Relaxed surfaces of Ge2TeSe (R-3m)

Miller indices refer to the conventional cell with roughly a = 4.1 Å, c = 20.2 Å. A slab's termination, or an adsorbate's site, needn't be the most stable one. Unless it was free, the lattice is the bulk crystal's, which may come from another functional.

A (10-14) slab with O added as an adsorbate (12 Ge, 1 O, 6 Se and 6 Te atoms), relaxed in RPBE with the first 16 atoms held:
25
Lattice="-8.3494 0 0 -4.1747 -8.3398 0 0 0 20.2829" pbc="T T F"
Te -10.437 -6.291 5.877
Te -6.262 -6.291 5.877
Ge -8.349 -3.829 6.043
Ge -4.175 -3.829 6.043
Se -6.262 -2.15 6.079
Se -2.087 -2.15 6.079
Ge -8.349 -8.161 6.17
Ge -4.175 -8.161 6.17
Ge -6.262 -2.008 8.83
Ge -2.087 -2.008 8.83
Te -8.349 -4.18 8.891
Te -4.175 -4.18 8.891
Se -8.349 -0.01 8.891
Se -4.175 -0.01 8.891
Ge -10.437 -6.351 8.953
Ge -6.262 -6.351 8.953
Ge -8.349 -0.309 11.606
Ge -4.173 -0.277 11.565
Se -10.236 -6.325 11.726
Se -6.462 -6.323 11.727
Ge -8.349 -4.422 11.731
Te -6.282 -2.096 11.878
Te -2.065 -2.096 11.878
Ge -4.174 -5.24 12.235
O -4.171 -4.255 13.589

A (10-14) slab with O added as an adsorbate (12 Ge, 1 O, 6 Se and 6 Te atoms), relaxed in RPBE with the first 16 atoms held:
25
Lattice="-8.3494 0 0 -4.1747 -8.3398 0 0 0 20.2829" pbc="T T F"
Te -10.437 -6.291 5.877
Te -6.262 -6.291 5.877
Ge -8.349 -3.829 6.043
Ge -4.175 -3.829 6.043
Se -6.262 -2.15 6.079
Se -2.087 -2.15 6.079
Ge -8.349 -8.161 6.17
Ge -4.175 -8.161 6.17
Ge -6.262 -2.008 8.83
Ge -2.087 -2.008 8.83
Te -8.349 -4.18 8.891
Te -4.175 -4.18 8.891
Se -8.349 -0.01 8.891
Se -4.175 -0.01 8.891
Ge -10.437 -6.351 8.953
Ge -6.262 -6.351 8.953
Ge -12.343 -8.321 11.575
Se -10.717 -6.308 11.701
Se -6.364 -6.148 11.727
Ge -7.915 -4.14 11.679
Ge -3.944 -4.278 11.759
Te -6.222 -2.039 11.839
Ge -8.194 -8.062 11.868
Te -1.863 -2.506 12.335
O -2.971 -0.836 12.822

A (10-14) slab with O added as an adsorbate (12 Ge, 1 O, 6 Se and 6 Te atoms), relaxed in RPBE with the first 16 atoms held:
25
Lattice="-8.3494 0 0 -4.1747 -8.3398 0 0 0 20.2829" pbc="T T F"
Te -10.437 -6.291 5.877
Te -6.262 -6.291 5.877
Ge -8.349 -3.829 6.043
Ge -4.175 -3.829 6.043
Se -6.262 -2.15 6.079
Se -2.087 -2.15 6.079
Ge -8.349 -8.161 6.17
Ge -4.175 -8.161 6.17
Ge -6.262 -2.008 8.83
Ge -2.087 -2.008 8.83
Te -8.349 -4.18 8.891
Te -4.175 -4.18 8.891
Se -8.349 -0.01 8.891
Se -4.175 -0.01 8.891
Ge -10.437 -6.351 8.953
Ge -6.262 -6.351 8.953
Ge -4.261 -0.243 11.537
Ge -0.057 -0.044 11.594
Se -6.312 -6.208 11.662
Ge -8.302 -4.646 11.794
Ge -4.384 -4.323 11.921
Te -6.414 -1.961 11.889
Te -2.128 -1.923 11.9
Se -10.075 -6.532 11.992
O -3.052 -5.227 12.698

A (10-14) slab with O added as an adsorbate (12 Ge, 1 O, 6 Se and 6 Te atoms), relaxed in RPBE with the first 16 atoms held:
25
Lattice="-8.3494 0 0 -4.1747 -8.3398 0 0 0 20.2829" pbc="T T F"
Te -10.437 -6.291 5.877
Te -6.262 -6.291 5.877
Ge -8.349 -3.829 6.043
Ge -4.175 -3.829 6.043
Se -6.262 -2.15 6.079
Se -2.087 -2.15 6.079
Ge -8.349 -8.161 6.17
Ge -4.175 -8.161 6.17
Ge -6.262 -2.008 8.83
Ge -2.087 -2.008 8.83
Te -8.349 -4.18 8.891
Te -4.175 -4.18 8.891
Se -8.349 -0.01 8.891
Se -4.175 -0.01 8.891
Ge -10.437 -6.351 8.953
Ge -6.262 -6.351 8.953
Ge -4.545 -0.034 11.525
Ge -4.421 -8.249 11.604
Se -10.305 -6.456 11.696
Se -6.007 -6.312 11.668
Ge -4.359 -4.082 11.733
Te -6.292 -2.152 11.851
Ge -8.483 -4.473 11.958
Te -2.35 -1.758 12.285
O -9.548 -3.371 12.892

A (10-14) slab with CO added as an adsorbate (1 C, 12 Ge, 1 O, 6 Se and 6 Te atoms), relaxed in RPBE with the first 16 atoms held:
26
Lattice="-8.3494 0 0 -4.1747 -8.3398 0 0 0 20.2829" pbc="T T F"
Te -10.437 -6.291 5.877
Te -6.262 -6.291 5.877
Ge -8.349 -3.829 6.043
Ge -4.175 -3.829 6.043
Se -6.262 -2.15 6.079
Se -2.087 -2.15 6.079
Ge -8.349 -8.161 6.17
Ge -4.175 -8.161 6.17
Ge -6.262 -2.008 8.83
Ge -2.087 -2.008 8.83
Te -8.349 -4.18 8.891
Te -4.175 -4.18 8.891
Se -8.349 -0.01 8.891
Se -4.175 -0.01 8.891
Ge -10.437 -6.351 8.953
Ge -6.262 -6.351 8.953
Ge -8.349 -0.251 11.593
Ge -4.174 -0.248 11.597
Se -10.437 -6.212 11.658
Se -6.261 -6.212 11.658
Ge -8.349 -4.575 11.71
Ge -4.174 -4.573 11.709
Te -6.262 -2.081 11.875
Te -2.087 -2.082 11.875
C -4.205 -0.086 15.941
O -4.245 -0.498 17.003

A (10-14) slab (12 Ge, 6 Se and 6 Te atoms), relaxed in RPBE with the first 16 atoms held:
24
Lattice="-8.3494 0 0 -4.1747 -8.3398 0 0 0 20.2829" pbc="T T F"
Te -10.437 -6.291 5.877
Te -6.262 -6.291 5.877
Ge -8.349 -3.829 6.043
Ge -4.175 -3.829 6.043
Se -6.262 -2.15 6.079
Se -2.087 -2.15 6.079
Ge -8.349 -8.161 6.17
Ge -4.175 -8.161 6.17
Ge -6.262 -2.008 8.83
Ge -2.087 -2.008 8.83
Te -8.349 -4.18 8.891
Te -4.175 -4.18 8.891
Se -8.349 -0.01 8.891
Se -4.175 -0.01 8.891
Ge -10.437 -6.351 8.953
Ge -6.262 -6.351 8.953
Ge -8.349 -0.251 11.593
Ge -4.174 -0.248 11.597
Se -10.437 -6.212 11.658
Se -6.261 -6.212 11.658
Ge -8.349 -4.575 11.71
Ge -4.174 -4.573 11.709
Te -6.262 -2.081 11.875
Te -2.087 -2.082 11.875

A (10-14) slab with CO added as an adsorbate (1 C, 12 Ge, 1 O, 6 Se and 6 Te atoms), relaxed in RPBE with the first 16 atoms held:
26
Lattice="-8.3494 0 0 -4.1747 -8.3398 0 0 0 20.2829" pbc="T T F"
Te -10.437 -6.291 5.877
Te -6.262 -6.291 5.877
Ge -8.349 -3.829 6.043
Ge -4.175 -3.829 6.043
Se -6.262 -2.15 6.079
Se -2.087 -2.15 6.079
Ge -8.349 -8.161 6.17
Ge -4.175 -8.161 6.17
Ge -6.262 -2.008 8.83
Ge -2.087 -2.008 8.83
Te -8.349 -4.18 8.891
Te -4.175 -4.18 8.891
Se -8.349 -0.01 8.891
Se -4.175 -0.01 8.891
Ge -10.437 -6.351 8.953
Ge -6.262 -6.351 8.953
Ge -8.35 -7.972 11.547
Ge -4.174 -7.97 11.552
Se -10.436 -6.371 11.625
Se -6.264 -6.371 11.625
Ge -8.35 -3.908 11.736
Ge -4.176 -3.908 11.737
Te -6.262 -2.105 11.894
Te -2.088 -2.105 11.893
C -4.455 -8.222 15.894
O -0.589 -0.341 16.891

A (10-14) slab (6 Ge, 3 Se and 3 Te atoms), relaxed in r2SCAN with the first 4 atoms held:
12
Lattice="4.1076 0 0 0 8.1879 0 0 0 20.1825" pbc="T T F"
Ge 2.054 6.2 10.03
Te 0 4.067 10.091
Se 0 8.161 10.091
Ge 2.054 1.933 10.153
Te 2.054 1.998 7.135
Ge 0 4.411 7.287
Se 2.054 6.062 7.343
Ge 0 0.159 7.409
Se 2.054 2.071 12.84
Ge 0 7.975 12.773
Ge 0 3.722 12.896
Te 2.054 6.136 13.048

A (10-14) slab with O added as an adsorbate (12 Ge, 1 O, 6 Se and 6 Te atoms), relaxed in r2SCAN with the first 16 atoms held:
25
Lattice="-8.2151 0 0 -4.1076 -8.1879 0 0 0 20.1825" pbc="T T F"
Te -10.269 -6.19 5.885
Te -6.161 -6.19 5.885
Ge -8.215 -3.776 6.037
Ge -4.108 -3.776 6.037
Se -6.161 -2.125 6.093
Se -2.054 -2.125 6.093
Ge -8.215 -8.029 6.159
Ge -4.108 -8.029 6.159
Te -8.215 -4.121 8.841
Te -4.108 -4.121 8.841
Ge -6.161 -1.988 8.78
Ge -2.054 -1.988 8.78
Se -8.215 -0.027 8.841
Se -4.108 -0.027 8.841
Ge -10.269 -6.255 8.903
Ge -6.161 -6.255 8.903
O -2.409 -1.376 10.982
Ge -12.119 -8.183 11.498
Se -6.154 -6.283 11.535
Ge -3.68 -0.066 11.471
Se -10.413 -6.342 11.589
Ge -7.876 -4.175 11.633
Ge -3.879 -4.415 11.662
Te -6.138 -2.146 11.746
Te -1.975 -2.526 12.571

A (10-14) slab with O added as an adsorbate (12 Ge, 1 O, 6 Se and 6 Te atoms), relaxed in r2SCAN with the first 16 atoms held:
25
Lattice="-8.2151 0 0 -4.1076 -8.1879 0 0 0 20.1825" pbc="T T F"
Te -10.269 -6.19 5.885
Te -6.161 -6.19 5.885
Ge -8.215 -3.776 6.037
Ge -4.108 -3.776 6.037
Se -6.161 -2.125 6.093
Se -2.054 -2.125 6.093
Ge -8.215 -8.029 6.159
Ge -4.108 -8.029 6.159
Te -8.215 -4.121 8.841
Te -4.108 -4.121 8.841
Ge -6.161 -1.988 8.78
Ge -2.054 -1.988 8.78
Se -8.215 -0.027 8.841
Se -4.108 -0.027 8.841
Ge -10.269 -6.255 8.903
Ge -6.161 -6.255 8.903
Se -10.191 -6.186 11.544
Se -6.238 -6.185 11.543
Ge -4.11 -0.128 11.497
Ge -4.108 -4.703 11.637
Ge -8.215 -4.5 11.605
Te -6.03 -2.159 11.849
Te -2.186 -2.159 11.849
Ge -8.217 -0.74 12.234
O -4.108 -7.673 13.3

A (10-14) slab with O added as an adsorbate (12 Ge, 1 O, 6 Se and 6 Te atoms), relaxed in r2SCAN with the first 16 atoms held:
25
Lattice="-8.2151 0 0 -4.1076 -8.1879 0 0 0 20.1825" pbc="T T F"
Te -10.269 -6.19 5.885
Te -6.161 -6.19 5.885
Ge -8.215 -3.776 6.037
Ge -4.108 -3.776 6.037
Se -6.161 -2.125 6.093
Se -2.054 -2.125 6.093
Ge -8.215 -8.029 6.159
Ge -4.108 -8.029 6.159
Te -8.215 -4.121 8.841
Te -4.108 -4.121 8.841
Ge -6.161 -1.988 8.78
Ge -2.054 -1.988 8.78
Se -8.215 -0.027 8.841
Se -4.108 -0.027 8.841
Ge -10.269 -6.255 8.903
Ge -6.161 -6.255 8.903
Ge -8.215 -7.976 11.467
Se -10.058 -6.181 11.588
Se -6.371 -6.181 11.588
Ge -8.215 -3.803 11.63
Ge -4.108 -3.843 11.618
Ge -4.107 -7.276 11.816
Te -6.117 -2.091 11.845
Te -2.098 -2.091 11.845
O -8.216 -0.245 13.001

A (10-14) slab with O added as an adsorbate (12 Ge, 1 O, 6 Se and 6 Te atoms), relaxed in r2SCAN with the first 16 atoms held:
25
Lattice="-8.2151 0 0 -4.1076 -8.1879 0 0 0 20.1825" pbc="T T F"
Te -10.269 -6.19 5.885
Te -6.161 -6.19 5.885
Ge -8.215 -3.776 6.037
Ge -4.108 -3.776 6.037
Se -6.161 -2.125 6.093
Se -2.054 -2.125 6.093
Ge -8.215 -8.029 6.159
Ge -4.108 -8.029 6.159
Te -8.215 -4.121 8.841
Te -4.108 -4.121 8.841
Ge -6.161 -1.988 8.78
Ge -2.054 -1.988 8.78
Se -8.215 -0.027 8.841
Se -4.108 -0.027 8.841
Ge -10.269 -6.255 8.903
Ge -6.161 -6.255 8.903
O -6.087 -2.635 11.269
Ge -8.079 -7.938 11.629
Ge -7.565 -3.646 11.606
Ge -4.473 -3.585 11.638
Se -6.234 -6.17 11.723
Se -10.527 -5.9 11.651
Ge -4.055 -7.707 11.772
Te -2.28 -1.926 11.81
Te -10.179 -7.364 13.743

A (10-14) slab (12 Ge, 6 Se and 6 Te atoms), relaxed in r2SCAN with the first 16 atoms held:
24
Lattice="-8.2151 0 0 -4.1076 -8.1879 0 0 0 20.1825" pbc="T T F"
Te -10.269 -6.19 5.885
Te -6.161 -6.19 5.885
Ge -8.215 -3.776 6.037
Ge -4.108 -3.776 6.037
Se -6.161 -2.125 6.093
Se -2.054 -2.125 6.093
Ge -8.215 -8.029 6.159
Ge -4.108 -8.029 6.159
Te -8.215 -4.121 8.841
Te -4.108 -4.121 8.841
Ge -6.161 -1.988 8.78
Ge -2.054 -1.988 8.78
Se -8.215 -0.027 8.841
Se -4.108 -0.027 8.841
Ge -10.269 -6.255 8.903
Ge -6.161 -6.255 8.903
Ge -8.215 -7.869 11.46
Ge -4.107 -7.858 11.458
Se -10.264 -6.289 11.51
Se -6.166 -6.29 11.51
Ge -8.215 -3.866 11.648
Ge -4.108 -3.863 11.646
Te -6.163 -2.089 11.799
Te -2.052 -2.089 11.799

A (10-14) slab with S added as an adsorbate (12 Ge, 1 S, 6 Se and 6 Te atoms), relaxed in r2SCAN with the first 16 atoms held:
25
Lattice="-8.2151 0 0 -4.1076 -8.1879 0 0 0 20.1825" pbc="T T F"
Te -10.269 -6.19 5.885
Te -6.161 -6.19 5.885
Ge -8.215 -3.776 6.037
Ge -4.108 -3.776 6.037
Se -6.161 -2.125 6.093
Se -2.054 -2.125 6.093
Ge -8.215 -8.029 6.159
Ge -4.108 -8.029 6.159
Te -8.215 -4.121 8.841
Te -4.108 -4.121 8.841
Ge -6.161 -1.988 8.78
Ge -2.054 -1.988 8.78
Se -8.215 -0.027 8.841
Se -4.108 -0.027 8.841
Ge -10.269 -6.255 8.903
Ge -6.161 -6.255 8.903
Se -10.161 -6.208 11.506
Se -6.269 -6.212 11.505
Ge -4.106 -0.123 11.491
Ge -8.215 -4.397 11.598
Te -6.069 -2.203 11.778
Te -2.147 -2.198 11.781
Ge -8.214 -0.652 11.818
Ge -4.108 -5.608 12.889
S -4.108 -7.727 13.767
